Relaxed surfaces of BiYCl6 (Amm2)

Miller indices refer to the conventional cell with roughly a = 8.5 Å, b = 3.9 Å, c = 11.8 Å. A slab's termination, or an adsorbate's site, needn't be the most stable one. Unless it was free, the lattice is the bulk crystal's, which may come from another functional.

A (100) slab (4 Bi, 24 Cl and 4 Y atoms), relaxed in r2SCAN+rVV10 with the first 12 atoms held:
32
Lattice="6.2261 0 0 -2.3886 7.3335 0 0 0 32.3467" pbc="T T F"
Cl 1.657 0.54 13.447
Cl 0.463 4.206 13.447
Cl 3.399 3.135 14.556
Cl 2.204 6.802 14.556
Bi 2.701 0.88 16.173
Cl 0.286 2.121 16.173
Bi 1.507 4.547 16.173
Cl -0.908 5.788 16.173
Cl 3.399 3.135 17.79
Cl 2.204 6.802 17.79
Cl 1.657 0.54 18.9
Cl 0.463 4.206 18.9
Cl 0.544 1.738 7.183
Bi 2.858 1.107 8.054
Cl 3.52 3.228 9.126
Cl 2.17 6.756 9.289
Cl 1.596 0.557 10.283
Cl 0.548 4.139 10.413
Cl 4.606 1.514 11.89
Cl 3.517 5.168 11.924
Y 1.163 6.389 11.855
Y 2.292 2.818 11.966
Cl 4.712 1.501 20.423
Y 1.098 6.485 20.38
Y 2.357 2.722 20.492
Cl 3.412 5.181 20.456
Cl 1.742 0.473 21.934
Cl 0.402 4.223 22.064
Cl 3.364 3.089 23.058
Cl 2.326 6.895 23.22
Bi 1.663 4.774 24.293
Cl -0.65 5.404 25.163

A (100) slab (6 Bi, 36 Cl and 6 Y atoms), relaxed in r2SCAN+rVV10 with the first 20 atoms held:
48
Lattice="6.2261 0 0 -2.3886 7.3335 0 0 0 40.8701" pbc="T T F"
Bi 2.701 0.88 16.173
Cl 0.286 2.121 16.173
Bi 1.507 4.547 16.173
Cl -0.908 5.788 16.173
Cl 3.399 3.135 17.79
Cl 2.204 6.802 17.79
Cl 1.657 0.54 18.9
Cl 0.463 4.206 18.9
Cl 4.658 1.517 20.435
Y 2.315 2.782 20.435
Cl 3.463 5.184 20.435
Y 1.12 6.449 20.435
Cl 1.657 0.54 21.97
Cl 0.463 4.206 21.97
Cl 3.399 3.135 23.08
Cl 2.204 6.802 23.08
Bi 2.701 0.88 24.697
Cl 0.286 2.121 24.697
Bi 1.507 4.547 24.697
Cl -0.908 5.788 24.697
Cl 0.57 1.744 7.129
Bi 2.876 1.127 8.028
Cl 3.498 3.254 9.12
Cl 2.161 6.739 9.277
Cl 1.597 0.57 10.226
Cl 0.513 4.14 10.459
Y 1.161 6.4 11.842
Cl 4.6 1.527 11.862
Cl 3.51 5.165 11.935
Y 2.281 2.821 11.966
Cl 1.635 0.514 13.334
Cl 0.477 4.224 13.524
Cl 2.193 6.823 14.545
Cl 3.403 3.111 14.562
Cl 3.387 3.156 26.325
Cl 2.209 6.778 26.308
Cl 1.671 0.557 27.346
Cl 0.441 4.181 27.536
Cl 4.704 1.499 28.935
Y 1.087 6.487 28.904
Y 2.355 2.733 29.028
Cl 3.406 5.194 29.008
Cl 1.708 0.473 30.411
Cl 0.402 4.236 30.644
Cl 3.356 3.072 31.593
Cl 2.304 6.921 31.75
Bi 1.682 4.793 32.842
Cl -0.624 5.411 33.741
